Relaxed point defects in NbPO5 (P21/c)

Each is one defect in a periodic cell, named by the atoms that it adds and removes. Nearby atoms may have rearranged, and its site needn't be the most stable one. Unless it was free, the lattice is the bulk crystal's, which may come from another functional.

O in place of one Nb atom (Nb15O81P16, charge -3), loosely relaxed in r2SCAN:
112
Lattice="6.8089 -10.6523 -0.0156 -6.8089 -10.6523 0.0156 6.0491 0 -11.3037" pbc="T T T"
O 10.992 -12.116 -10.968
O 4.154 -17.484 -10.93
O 4.079 -12.034 -10.891
O 4.283 -6.638 -10.923
P 1.329 -14.783 -10.156
P 8.222 -14.675 -10.196
P 8.104 -9.448 -10.223
P 1.273 -9.353 -10.084
O 8.672 -10.832 -9.998
O 1.967 -5.421 -9.984
O 8.731 -5.51 -9.944
O 1.888 -10.724 -9.672
O -0.1 -9.049 -9.743
O 2.335 -8.281 -9.664
O 8.977 -8.334 -9.671
O 6.82 -14.592 -9.577
O 2.239 -13.681 -9.644
O 9.127 -13.616 -9.602
O 6.716 -9.343 -9.58
O 6.775 -4.029 -9.49
Nb 3.36 -17.408 -9.099
Nb 10.255 -11.936 -9.113
Nb 3.36 -6.68 -9.112
Nb 3.266 -12.018 -9.032
O 10.965 -10.189 -8.859
O 4.431 -15.917 -8.616
O 4.361 -5.075 -8.606
O 4.35 -10.488 -8.534
O 4.561 -18.674 -8.355
O 4.708 -13.176 -8.403
O 4.759 -7.763 -8.35
O 4.762 -2.38 -8.319
O 4.921 -19.973 -8.066
Nb 5.745 -14.684 -7.899
Nb 5.693 -9.349 -7.871
Nb 5.7 -4.025 -7.806
O 0.008 -11.158 -7.518
O 2.267 -17.243 -7.416
O 9.14 -11.917 -7.45
O 2.355 -6.513 -7.448
O 6.877 -16.242 -7.329
O 2.33 -12.149 -7.318
O 6.836 -10.966 -7.323
O 6.738 -5.707 -7.251
O 7.184 -13.434 -7.082
O 7.186 -8.16 -7.031
O 0.447 -8.103 -6.997
O 0.363 -13.593 -6.91
P 0.836 -12.116 -6.811
P 7.761 -12.057 -6.815
P 0.951 -6.754 -6.799
P 7.716 -6.762 -6.764
O 4.92 -14.715 -6.072
O 4.908 -9.402 -6.037
O 4.842 -4.085 -6.003
O -2.025 -9.925 -5.774
O 7.977 -11.884 -5.307
O 1.004 -11.847 -5.269
O 1.209 -6.407 -5.281
O 1.157 -17.231 -5.243
P 5.135 -14.524 -4.57
P -1.697 -14.558 -4.488
P -1.647 -9.315 -4.518
P 5.144 -9.207 -4.539
O -0.952 -7.921 -4.473
O 5.717 -13.155 -4.292
O 5.691 -7.82 -4.273
O -1.164 -13.163 -4.215
O -0.741 -15.623 -3.991
O 6.077 -10.287 -4.023
O -0.788 -4.986 -4.017
O 3.744 -14.639 -3.936
O 3.767 -9.362 -3.889
O 3.74 -4.071 -3.839
O -0.73 -10.247 -3.661
O -2.931 -9.059 -3.672
Nb 0.305 -6.657 -3.575
Nb 0.294 -11.907 -3.456
Nb 7.209 -11.907 -3.474
Nb 0.382 -17.281 -3.407
O 1.349 -13.517 -3
O 1.357 -8.188 -3.014
O 1.327 -2.857 -2.963
O 1.305 -18.837 -2.898
O -5.06 -10.823 -2.754
O 1.714 -16.159 -2.654
O 1.741 -10.894 -2.674
O 1.639 -5.544 -2.657
Nb 2.7 -14.542 -2.236
Nb 2.666 -9.297 -2.23
Nb 2.629 -4.015 -2.187
Nb -4.052 -9.25 -2.126
O -0.812 -6.756 -1.891
O -0.742 -17.294 -1.767
O 3.833 -12.904 -1.763
O 6.128 -11.938 -1.794
O -0.695 -12.158 -1.697
O 3.778 -7.643 -1.707
O -3.047 -13.022 -1.616
O -2.591 -10.565 -1.499
O -3.148 -7.535 -1.473
O 4.2 -15.746 -1.416
O 4.172 -10.453 -1.361
O -2.704 -15.839 -1.318
P 4.739 -11.844 -1.152
P -2.097 -11.946 -1.108
P 4.685 -6.574 -1.126
P -2.101 -6.496 -1.106
O 1.961 -14.424 -0.392
O 1.837 -9.213 -0.421
O 1.822 -3.926 -0.363
O -4.693 -9.407 -0.344

O in place of one Nb atom (Nb15O81P16, charge -5), loosely relaxed in r2SCAN:
112
Lattice="6.8089 -10.6523 -0.0156 -6.8089 -10.6523 0.0156 6.0491 0 -11.3037" pbc="T T T"
O 11.028 -12.145 -10.988
O 4.27 -6.691 -10.959
O 4.253 -17.589 -10.9
O 4.108 -12.039 -10.898
P 1.339 -14.797 -10.168
P 8.226 -14.719 -10.216
P 8.111 -9.48 -10.232
P 1.26 -9.38 -10.085
O 8.782 -5.508 -10.082
O 8.638 -10.884 -10.047
O 1.922 -5.501 -10.021
O 6.795 -14.648 -9.652
O 2.233 -13.68 -9.661
O 1.887 -10.753 -9.711
O -0.117 -9.107 -9.718
O 2.313 -8.305 -9.654
O 9.126 -13.691 -9.639
O 6.712 -9.368 -9.612
O 9 -8.41 -9.642
O 6.812 -4.11 -9.45
Nb 3.31 -17.43 -9.078
Nb 10.306 -11.772 -9.106
Nb 3.353 -6.681 -9.133
Nb 3.297 -12.038 -9.028
O 11.037 -10.256 -8.866
O 4.392 -15.781 -8.729
O 4.351 -5.098 -8.68
O 4.321 -10.465 -8.537
O 4.75 -13.117 -8.427
O 4.765 -7.783 -8.387
O 4.813 -2.412 -8.314
Nb 5.719 -14.746 -7.975
Nb 5.694 -9.354 -7.89
Nb 5.647 -3.983 -7.816
O 4.301 -18.092 -7.673
O 2.024 -17.016 -7.56
O 9.145 -11.869 -7.453
O 0.038 -11.257 -7.504
O 6.919 -16.267 -7.414
O 2.395 -6.504 -7.443
O 2.368 -12.216 -7.312
O 6.821 -10.984 -7.335
O 7.216 -13.455 -7.142
O 7.195 -8.178 -7.07
O 6.477 -5.778 -7.091
O 0.531 -8.139 -7.028
O 0.422 -13.699 -6.884
P 7.766 -12.081 -6.859
P 0.874 -12.216 -6.809
P 0.969 -6.768 -6.843
P 7.603 -6.734 -6.784
O 4.536 -17.756 -6.422
O 4.943 -14.708 -6.113
O -1.958 -9.855 -5.97
O 4.908 -9.399 -6.05
O 4.757 -4.014 -6.006
O 1.157 -17.288 -5.266
O 1.05 -11.931 -5.265
O 7.967 -11.924 -5.333
O 1.187 -6.409 -5.316
P 5.134 -14.561 -4.613
P -1.682 -9.358 -4.64
P 5.157 -9.242 -4.552
P -1.704 -14.584 -4.508
O -0.92 -8.006 -4.395
O 5.741 -13.207 -4.291
O 5.694 -7.858 -4.253
O -1.164 -13.2 -4.19
O -0.724 -15.659 -4.079
O 6.091 -10.33 -4.058
O 3.743 -14.652 -3.979
O -0.81 -5.037 -4.045
O 3.78 -9.411 -3.904
O -0.794 -10.355 -3.8
O -2.976 -9.17 -3.792
O 3.771 -4.146 -3.797
Nb 0.297 -6.698 -3.616
Nb 7.228 -11.968 -3.508
Nb 0.298 -11.928 -3.472
Nb 0.399 -17.296 -3.441
O 1.355 -13.539 -2.996
O 1.428 -8.178 -3.04
O 1.378 -2.882 -2.978
O 1.312 -18.862 -2.898
O -5.057 -10.853 -2.76
O 1.741 -16.189 -2.71
O 1.718 -10.886 -2.683
O 1.64 -5.561 -2.661
Nb 2.716 -14.565 -2.256
Nb -4.046 -9.289 -2.161
Nb 2.697 -9.309 -2.235
Nb 2.646 -4.074 -2.158
O -0.745 -6.758 -1.881
O -0.714 -17.26 -1.775
O 3.859 -12.948 -1.775
O 6.144 -11.969 -1.826
O -0.673 -12.16 -1.699
O 3.853 -7.701 -1.691
O -3.01 -13.065 -1.604
O -3.075 -7.583 -1.584
O 4.223 -15.788 -1.457
O -2.585 -10.595 -1.523
O 4.175 -10.502 -1.386
O -2.72 -15.907 -1.242
P 4.766 -11.885 -1.156
P -2.078 -11.97 -1.111
P 4.739 -6.625 -1.073
P -2.068 -6.532 -1.145
O 1.971 -14.507 -0.436
O -4.69 -9.377 -0.363
O 1.862 -9.207 -0.431
O 1.778 -3.89 -0.367

O in place of one Nb atom (Nb15O81P16, charge +2, atomic moments summing to 0.9 μB), loosely relaxed in r2SCAN:
112
Lattice="6.8089 -10.6523 -0.0156 -6.8089 -10.6523 0.0156 6.0491 0 -11.3037" pbc="T T T"
O 4.467 -6.605 -11.096
O 10.981 -12.16 -10.971
O 4.055 -17.517 -10.883
O 3.926 -11.904 -10.728
P 8.178 -14.758 -10.28
P 8.097 -9.369 -10.201
P 1.253 -14.633 -10.124
P 1.509 -9.09 -10.144
O 8.811 -10.698 -9.985
O 2.005 -5.456 -10.025
O 2.758 -8.276 -9.914
O 1.939 -15.964 -9.793
O 6.774 -14.598 -9.688
O 9.052 -13.65 -9.638
O 2.072 -13.45 -9.636
O 1.692 -10.508 -9.646
O 8.872 -8.217 -9.574
O 6.713 -9.426 -9.548
O 6.724 -3.898 -9.413
O 0.325 -8.267 -9.347
Nb 3.627 -6.556 -9.289
Nb 10.106 -12.08 -9.203
Nb 3.244 -17.287 -9.086
Nb 3.132 -11.835 -8.941
O 11.274 -10.194 -8.909
O 4.488 -15.957 -8.644
O 4.375 -4.932 -8.601
O 4.266 -10.418 -8.437
O 4.905 -7.657 -8.437
O 4.48 -13.169 -8.341
O 4.678 -2.297 -8.306
O 4.485 -18.724 -8.245
O 3.95 -19.969 -8.043
Nb 5.699 -14.577 -7.996
O 0.551 -8.24 -7.858
Nb 5.724 -9.281 -7.822
O 2.454 -6.62 -7.673
Nb 5.681 -3.888 -7.72
O 6.927 -16.302 -7.608
O 9.097 -11.841 -7.515
O 2.275 -17.153 -7.352
O 1.935 -11.572 -7.271
O 7.136 -13.352 -7.221
O 6.812 -10.878 -7.202
P 1.013 -6.788 -7.22
O 6.802 -5.508 -7.209
O 7.146 -8.022 -7.061
O 0.059 -13.101 -6.831
P 7.742 -12.014 -6.813
P 7.703 -6.646 -6.726
O -0.226 -10.479 -6.563
P 0.722 -11.817 -6.388
O 4.994 -14.769 -6.176
O 4.9 -9.272 -6.027
O 4.882 -4.026 -5.919
O -1.527 -10.474 -5.801
O 1.045 -7.011 -5.712
O 8.023 -11.984 -5.313
O 1.091 -17.181 -5.201
O 1.127 -11.841 -4.937
P 5.211 -14.664 -4.661
O -1.001 -8.166 -4.606
P 5.144 -9.267 -4.512
P -1.683 -14.53 -4.388
P -1.521 -9.564 -4.413
O 5.816 -13.321 -4.311
O -0.725 -5.192 -4.241
O -1.112 -13.165 -4.069
O 6.077 -10.408 -4.133
O 5.718 -7.921 -4.114
O 3.816 -14.758 -4.025
O -2.985 -9.552 -3.978
O -0.783 -15.658 -3.903
O 3.775 -9.496 -3.869
Nb 0.417 -6.816 -3.77
O 3.741 -4.001 -3.771
Nb 7.184 -11.99 -3.498
Nb 0.338 -17.278 -3.363
O -0.667 -10.352 -3.448
O 1.416 -8.314 -3.157
Nb 0.347 -12.069 -3.071
O 1.417 -18.855 -2.962
O 1.376 -13.651 -2.955
O 1.685 -5.618 -2.962
O 1.333 -2.902 -2.915
O -5.115 -10.858 -2.683
O 1.746 -16.241 -2.641
O 1.733 -10.99 -2.365
Nb 2.824 -14.687 -2.301
Nb 2.715 -9.35 -2.192
Nb -4.086 -9.322 -2.205
Nb 2.593 -4.084 -2.174
O -0.64 -6.864 -2.079
O 3.874 -13.006 -1.78
O 6.133 -11.994 -1.817
O -0.715 -17.312 -1.674
O 3.836 -7.731 -1.729
O 4.294 -15.915 -1.619
O -2.901 -7.752 -1.641
O -0.781 -12.207 -1.45
O -3.111 -13.104 -1.428
O -2.726 -10.607 -1.396
O 4.184 -10.52 -1.36
P -1.93 -6.632 -1.293
O 4.031 -5.282 -1.335
P 4.747 -11.915 -1.18
P 4.678 -6.634 -1.1
P -2.227 -11.976 -0.958
O 2.031 -14.508 -0.466
O 1.867 -9.114 -0.39
O -4.969 -9.085 -0.302
O 1.748 -3.984 -0.343

O in place of one Nb atom (Nb15O81P16, charge -2, atomic moments summing to 0.9 μB), loosely relaxed in r2SCAN:
112
Lattice="6.8089 -10.6523 -0.0156 -6.8089 -10.6523 0.0156 6.0491 0 -11.3037" pbc="T T T"
O 4.164 -17.448 -10.928
O 4.179 -12.14 -10.912
O 11.003 -12.041 -10.908
O 4.154 -6.743 -10.908
P 1.344 -14.787 -10.186
P 8.195 -14.695 -10.168
P 8.12 -9.448 -10.209
P 1.262 -9.396 -10.095
O 8.703 -10.815 -9.932
O 8.761 -5.509 -9.933
O 1.932 -5.433 -9.916
O 1.963 -10.751 -9.816
O -0.159 -9.301 -9.779
O 2.243 -13.687 -9.666
O 9.005 -8.317 -9.692
O 9.146 -13.627 -9.622
O 6.741 -9.315 -9.557
O 6.826 -14.553 -9.504
O 2.203 -8.295 -9.517
O 6.776 -4.059 -9.545
Nb 3.354 -17.399 -9.122
Nb 3.314 -12.043 -9.084
Nb 10.233 -12.023 -9.083
Nb 3.32 -6.722 -9.067
O 10.858 -10.066 -8.792
O 4.461 -15.981 -8.579
O 4.392 -10.52 -8.569
O 4.37 -5.101 -8.631
O 4.691 -13.223 -8.372
O 4.734 -18.66 -8.33
O 4.732 -7.793 -8.328
O 4.771 -2.391 -8.335
O 5.02 -19.975 -8.209
Nb 5.696 -9.37 -7.861
Nb 5.752 -14.699 -7.828
Nb 5.741 -4.093 -7.837
O 2.304 -17.309 -7.431
O 2.318 -12.114 -7.412
O 9.147 -11.984 -7.425
O -0.029 -11.136 -7.373
O 2.366 -6.508 -7.379
O 6.887 -16.247 -7.293
O 6.867 -10.971 -7.323
O 6.799 -5.735 -7.324
O 0.385 -13.605 -7.011
O 7.168 -13.438 -7.007
O 7.191 -8.182 -7.013
O 0.452 -8.108 -6.97
P 0.866 -12.139 -6.821
P 7.759 -12.061 -6.767
P 7.744 -6.795 -6.771
P 0.954 -6.764 -6.748
O 4.912 -14.731 -6.02
O -2.236 -9.486 -5.973
O 4.92 -9.441 -6.027
O 4.893 -4.14 -6.038
O 1.173 -17.204 -5.265
O 1.147 -11.999 -5.285
O 7.989 -11.848 -5.27
O 1.182 -6.419 -5.235
P -1.701 -9.238 -4.64
P -1.674 -14.578 -4.52
P 5.128 -14.507 -4.518
P 5.145 -9.211 -4.531
O -1.036 -7.864 -4.353
O -1.129 -13.184 -4.279
O 5.709 -13.133 -4.274
O 5.704 -7.823 -4.297
O -0.717 -10.309 -4.08
O -0.746 -15.645 -3.983
O 6.066 -10.287 -3.982
O -0.793 -4.958 -3.95
O 3.737 -14.607 -3.881
O 3.763 -9.334 -3.884
O 3.75 -4.055 -3.891
O -2.918 -9.278 -3.672
Nb 0.308 -11.9 -3.534
Nb 0.295 -6.628 -3.509
Nb 0.391 -17.292 -3.421
Nb 7.197 -11.904 -3.432
O 1.339 -18.843 -2.962
O 1.33 -8.179 -2.972
O 1.337 -2.856 -2.966
O 1.327 -13.497 -2.941
O 1.71 -10.858 -2.726
O -5.096 -10.829 -2.657
O 1.684 -5.538 -2.67
O 1.705 -16.158 -2.649
Nb 2.67 -14.542 -2.201
Nb 2.659 -9.288 -2.229
Nb 2.666 -3.999 -2.225
Nb -4.039 -9.246 -2.126
O -0.719 -17.348 -1.767
O -0.722 -12.024 -1.797
O 6.109 -11.967 -1.758
O -0.741 -6.658 -1.777
O -3.022 -13.005 -1.651
O 3.773 -7.641 -1.685
O -3.065 -7.525 -1.656
O 3.805 -12.922 -1.646
O -2.653 -15.833 -1.356
O 4.173 -15.74 -1.352
O 4.158 -10.458 -1.362
O -2.653 -10.543 -1.338
P -2.087 -11.932 -1.11
P 4.727 -11.838 -1.113
P 4.705 -6.574 -1.144
P -2.104 -6.488 -1.1
O 1.907 -14.46 -0.354
O 1.847 -9.248 -0.406
O 1.864 -3.957 -0.393
O -4.693 -9.197 -0.336

O in place of one Nb atom (Nb15O81P16, charge -4, atomic moments summing to 0.9 μB), loosely relaxed in r2SCAN:
112
Lattice="6.8089 -10.6523 -0.0156 -6.8089 -10.6523 0.0156 6.0491 0 -11.3037" pbc="T T T"
O 11.025 -12.126 -10.986
O 4.217 -17.549 -10.934
O 4.113 -12.074 -10.898
O 4.241 -6.704 -10.936
P 1.321 -14.764 -10.177
P 8.212 -14.724 -10.211
P 8.122 -9.453 -10.247
P 1.243 -9.373 -10.057
O 8.647 -10.852 -10.04
O 1.911 -5.503 -10.008
O 8.741 -5.497 -10.045
O 2.241 -13.684 -9.651
O 1.887 -10.754 -9.715
O -0.134 -9.117 -9.679
O 9.026 -8.363 -9.689
O 6.786 -14.656 -9.621
O 9.106 -13.683 -9.648
O 6.733 -9.322 -9.611
O 2.302 -8.313 -9.614
O 6.781 -4.061 -9.498
Nb 3.315 -17.372 -9.155
Nb 10.295 -11.784 -9.108
Nb 3.337 -6.676 -9.11
Nb 3.291 -12.017 -9.036
O 11.039 -10.264 -8.821
O 4.369 -15.816 -8.704
O 4.359 -5.115 -8.665
O 4.35 -10.482 -8.568
O 4.736 -13.148 -8.4
O 4.747 -7.793 -8.356
O 4.801 -2.418 -8.31
O 4.404 -18.331 -7.886
Nb 5.733 -14.716 -7.944
Nb 5.705 -9.343 -7.897
Nb 5.661 -3.98 -7.829
O 2.149 -17.123 -7.526
O 9.135 -11.904 -7.453
O 0.013 -11.232 -7.456
O 6.861 -16.299 -7.381
O 6.816 -10.995 -7.35
O 2.372 -6.463 -7.422
O 2.36 -12.184 -7.327
O 6.597 -5.763 -7.18
O 7.189 -13.465 -7.116
O 7.214 -8.189 -7.068
O 0.558 -8.153 -6.967
O 0.435 -13.691 -6.905
P 7.757 -12.082 -6.853
P 0.871 -12.204 -6.805
P 0.964 -6.766 -6.806
P 7.662 -6.755 -6.798
O 4.563 -18.105 -6.611
O 4.929 -14.766 -6.091
O 4.921 -9.412 -6.056
O -1.956 -9.689 -5.976
O 4.789 -4.059 -6.016
O 1.182 -17.286 -5.277
O 1.077 -11.959 -5.258
O 7.955 -11.916 -5.331
O 1.172 -6.378 -5.287
P 5.127 -14.554 -4.594
P -1.673 -9.314 -4.594
P 5.159 -9.234 -4.56
P -1.691 -14.594 -4.517
O 5.726 -13.189 -4.319
O -0.974 -7.946 -4.324
O 5.701 -7.849 -4.275
O -1.157 -13.206 -4.208
O -0.715 -15.664 -4.067
O 3.736 -14.643 -3.959
O 6.092 -10.316 -4.048
O -0.81 -5.009 -3.997
O 3.78 -9.398 -3.915
O -0.785 -10.353 -3.843
O -2.984 -9.218 -3.762
O 3.775 -4.139 -3.818
Nb 0.315 -6.654 -3.563
Nb 0.408 -17.3 -3.453
Nb 0.309 -11.948 -3.477
Nb 7.211 -11.947 -3.504
O 1.34 -13.545 -2.978
O 1.408 -8.181 -3.048
O 1.363 -2.882 -2.994
O 1.313 -18.866 -2.902
O 1.746 -16.195 -2.719
O -5.072 -10.858 -2.73
O 1.714 -10.884 -2.691
O 1.662 -5.557 -2.645
Nb 2.688 -9.307 -2.253
Nb 2.71 -14.573 -2.237
Nb 2.654 -4.028 -2.183
Nb -4.059 -9.287 -2.133
O -0.709 -17.268 -1.787
O 3.829 -12.949 -1.75
O 6.118 -11.984 -1.839
O -0.729 -6.725 -1.832
O -0.678 -12.137 -1.71
O 3.839 -7.676 -1.727
O -3.012 -13.041 -1.633
O -3.057 -7.59 -1.596
O -2.594 -10.579 -1.476
O 4.202 -15.792 -1.434
O 4.163 -10.498 -1.4
O -2.704 -15.874 -1.271
P 4.747 -11.881 -1.154
P -2.076 -11.959 -1.108
P 4.728 -6.6 -1.129
P -2.07 -6.532 -1.123
O 1.932 -14.528 -0.427
O 1.861 -9.196 -0.444
O 1.807 -3.88 -0.382
O -4.704 -9.349 -0.334

O in place of one P atom (Nb16O81P15, charge +1), loosely relaxed in r2SCAN:
112
Lattice="6.8089 -10.6523 -0.0156 -6.8089 -10.6523 0.0156 6.0491 0 -11.3037" pbc="T T T"
O 4.196 -17.35 -10.914
O 4.183 -12.066 -10.948
O 10.938 -12.084 -10.929
O 4.244 -6.763 -10.941
P 1.367 -14.786 -10.185
P 1.351 -9.432 -10.234
P 8.172 -9.446 -10.201
P 8.146 -14.85 -10.133
O 1.91 -10.833 -9.998
O 1.969 -5.568 -9.977
O 8.707 -10.843 -9.949
O 8.789 -5.489 -9.892
O 2.268 -13.665 -9.686
O 2.315 -8.393 -9.688
O 9.144 -8.383 -9.692
O 9.051 -13.746 -9.593
O -0.017 -9.338 -9.558
O 6.82 -9.29 -9.492
O 6.792 -4.032 -9.545
O 6.827 -14.868 -9.353
Nb 3.333 -11.998 -9.158
Nb 3.405 -17.404 -9.095
Nb 10.138 -12.112 -9.123
Nb 3.41 -6.755 -9.147
O 4.362 -10.496 -8.623
O 11.144 -10.514 -8.645
O 4.424 -15.886 -8.461
O 4.315 -5.197 -8.538
O 4.812 -18.481 -8.375
O 4.733 -13.148 -8.362
O 4.725 -2.521 -8.377
O 4.723 -7.846 -8.316
Nb -1.119 -9.452 -7.903
Nb 5.726 -4.081 -7.864
Nb 5.65 -14.634 -7.772
Nb 5.74 -9.403 -7.826
O 0.879 -7.228 -7.691
O 2.292 -11.993 -7.47
O 2.312 -17.39 -7.431
O 9.106 -12.002 -7.421
O 2.161 -6.824 -7.43
O 6.832 -5.723 -7.376
O -0.012 -11.059 -7.311
O 6.802 -11.058 -7.323
O 0.369 -13.518 -7.03
O 7.172 -13.512 -6.972
O 0.643 -8.388 -7.042
O 7.155 -8.179 -6.976
P 0.929 -12.129 -6.779
P 7.74 -6.79 -6.782
P 7.736 -12.117 -6.748
O -0.124 -5.887 -6.506
O -1.861 -9.4 -6.066
O 4.919 -9.46 -6.018
O 4.945 -4.124 -6.041
O 4.886 -14.73 -5.949
O 0.722 -5.783 -5.518
O 1.148 -17.158 -5.278
O 1.182 -11.912 -5.285
O 7.945 -11.869 -5.256
P -1.633 -9.17 -4.572
P -1.656 -14.505 -4.53
P 5.144 -9.184 -4.525
P 5.05 -14.457 -4.442
O -1.054 -7.774 -4.371
O -1.089 -13.113 -4.332
O 5.635 -13.074 -4.25
O 5.701 -7.787 -4.328
O -0.71 -10.242 -4.025
O 6.079 -10.24 -3.958
O -0.749 -15.576 -3.946
O 3.643 -14.545 -3.853
O -3.002 -9.263 -3.896
O 3.771 -9.292 -3.858
O 3.768 -3.927 -3.896
O -0.896 -4.877 -3.786
Nb 0.336 -17.227 -3.454
Nb 0.348 -11.901 -3.472
Nb 0.293 -6.518 -3.495
Nb 7.133 -11.898 -3.428
O 1.359 -8.085 -3.084
O 1.345 -18.804 -3.006
O 1.273 -13.478 -2.885
O 1.733 -5.468 -2.89
O 1.295 -2.824 -2.914
O 1.686 -16.154 -2.654
O -5.087 -10.814 -2.693
O 1.685 -10.788 -2.718
Nb -4.107 -9.233 -2.237
Nb 2.652 -9.203 -2.222
Nb 2.685 -3.916 -2.234
Nb 2.627 -14.565 -2.139
O -0.743 -17.341 -1.789
O -0.755 -11.964 -1.823
O 6.048 -11.948 -1.768
O -0.703 -6.641 -1.802
O -3.063 -12.926 -1.651
O -3.008 -7.596 -1.664
O 3.735 -12.928 -1.643
O 3.744 -7.597 -1.62
O -2.661 -15.79 -1.398
O 4.144 -15.781 -1.353
O -2.672 -10.455 -1.373
O 4.095 -10.454 -1.366
P -2.117 -11.846 -1.143
P 4.66 -11.837 -1.124
P -2.089 -6.514 -1.131
P 4.702 -6.52 -1.131
O -4.93 -9.196 -0.418
O 1.847 -9.215 -0.39
O 1.89 -3.987 -0.405
O 1.8 -14.563 -0.303

O in place of one P atom (Nb16O81P15, charge +3), loosely relaxed in r2SCAN:
112
Lattice="6.8089 -10.6523 -0.0156 -6.8089 -10.6523 0.0156 6.0491 0 -11.3037" pbc="T T T"
O 4.389 -6.721 -10.964
O 4.151 -17.416 -10.878
O 10.926 -12.174 -10.944
O 4.067 -12.045 -10.92
P 8.12 -14.917 -10.187
P 1.2 -9.503 -10.242
P 8.133 -9.453 -10.177
P 1.343 -14.729 -10.12
O 8.714 -10.853 -9.953
O 1.764 -10.872 -9.904
O 1.972 -5.625 -9.938
O 8.694 -5.481 -9.915
O 2.217 -8.437 -9.723
O 9.014 -13.808 -9.62
O 9.053 -8.388 -9.606
O 2.255 -13.679 -9.491
O 6.766 -9.388 -9.489
O -0.109 -9.262 -9.512
O 6.767 -3.958 -9.466
O 6.787 -14.921 -9.446
Nb 3.382 -6.958 -9.368
Nb 10.046 -12.165 -9.194
Nb 3.296 -17.369 -9.1
Nb 3.291 -11.966 -9.137
O 4.308 -15.818 -8.563
O 11.121 -10.596 -8.643
O 4.295 -10.434 -8.631
O 4.297 -5.191 -8.482
O 4.759 -13.068 -8.438
O 4.645 -7.857 -8.377
O 4.659 -2.564 -8.36
O 4.653 -18.507 -8.323
Nb 5.58 -14.589 -7.886
Nb -1.282 -9.462 -7.882
Nb 5.722 -9.454 -7.802
O 3.363 -5.692 -7.665
Nb 5.875 -3.836 -7.707
O 9.053 -12.029 -7.484
O 2.229 -17.307 -7.426
O 2.379 -11.899 -7.354
O 6.751 -11.089 -7.3
O 0.129 -10.825 -7.253
O 6.775 -5.612 -7.308
O 6.283 -16.806 -7.126
O 7.046 -8.099 -7.065
O 0.564 -8.049 -7.139
O 0.613 -6.752 -7.135
O 7.15 -13.562 -7.049
O 0.375 -13.291 -6.971
P 7.705 -12.172 -6.773
P 7.664 -6.737 -6.779
P 1.02 -11.902 -6.677
O 4.851 -14.7 -6.067
O -1.927 -9.501 -6.033
O 4.9 -9.447 -6.02
O 4.955 -4.019 -5.992
O 1.079 -17.2 -5.269
O 7.952 -11.952 -5.292
O 1.204 -11.791 -5.184
O 1.525 -6.349 -5.193
P 5.135 -14.536 -4.56
P -1.592 -9.177 -4.563
O -0.869 -7.84 -4.567
P 5.127 -9.241 -4.507
P -1.698 -14.516 -4.446
O 5.69 -13.156 -4.286
O 5.689 -7.855 -4.256
O -1.106 -13.147 -4.184
O -0.716 -4.976 -4.108
O -0.76 -10.289 -3.959
O 6.061 -10.323 -4.004
O -0.792 -15.626 -3.936
O 3.777 -14.708 -3.874
O 3.754 -9.375 -3.857
O 3.719 -4.013 -3.862
O -2.933 -9.079 -3.828
Nb 0.511 -6.563 -3.722
Nb 0.305 -17.249 -3.43
Nb 7.169 -11.957 -3.447
Nb 0.348 -11.904 -3.358
O 1.338 -18.81 -2.968
O 1.393 -8.182 -3.005
O 1.339 -13.507 -2.93
O 1.319 -2.849 -2.917
O -5.05 -10.81 -2.795
O 1.707 -16.176 -2.714
O 1.688 -10.844 -2.599
O 1.675 -5.51 -2.54
Nb 2.693 -14.614 -2.215
Nb -4.104 -9.245 -2.237
Nb 2.685 -9.23 -2.177
Nb 2.672 -3.983 -2.153
O -0.803 -6.753 -1.971
O 6.093 -11.981 -1.772
O -0.707 -17.313 -1.724
O 3.788 -12.981 -1.7
O -3.014 -12.944 -1.696
O -0.714 -11.951 -1.698
O 3.807 -7.631 -1.645
O -3.108 -7.626 -1.454
O -2.687 -10.466 -1.391
O -2.653 -15.807 -1.321
O 4.161 -15.817 -1.348
O 4.133 -10.503 -1.34
P -2.056 -6.555 -1.185
P -2.135 -11.857 -1.136
P 4.696 -11.89 -1.15
P 4.717 -6.544 -1.097
O 1.848 -14.664 -0.362
O -5.041 -9.314 -0.421
O 1.854 -9.208 -0.357
O 1.908 -3.799 -0.311
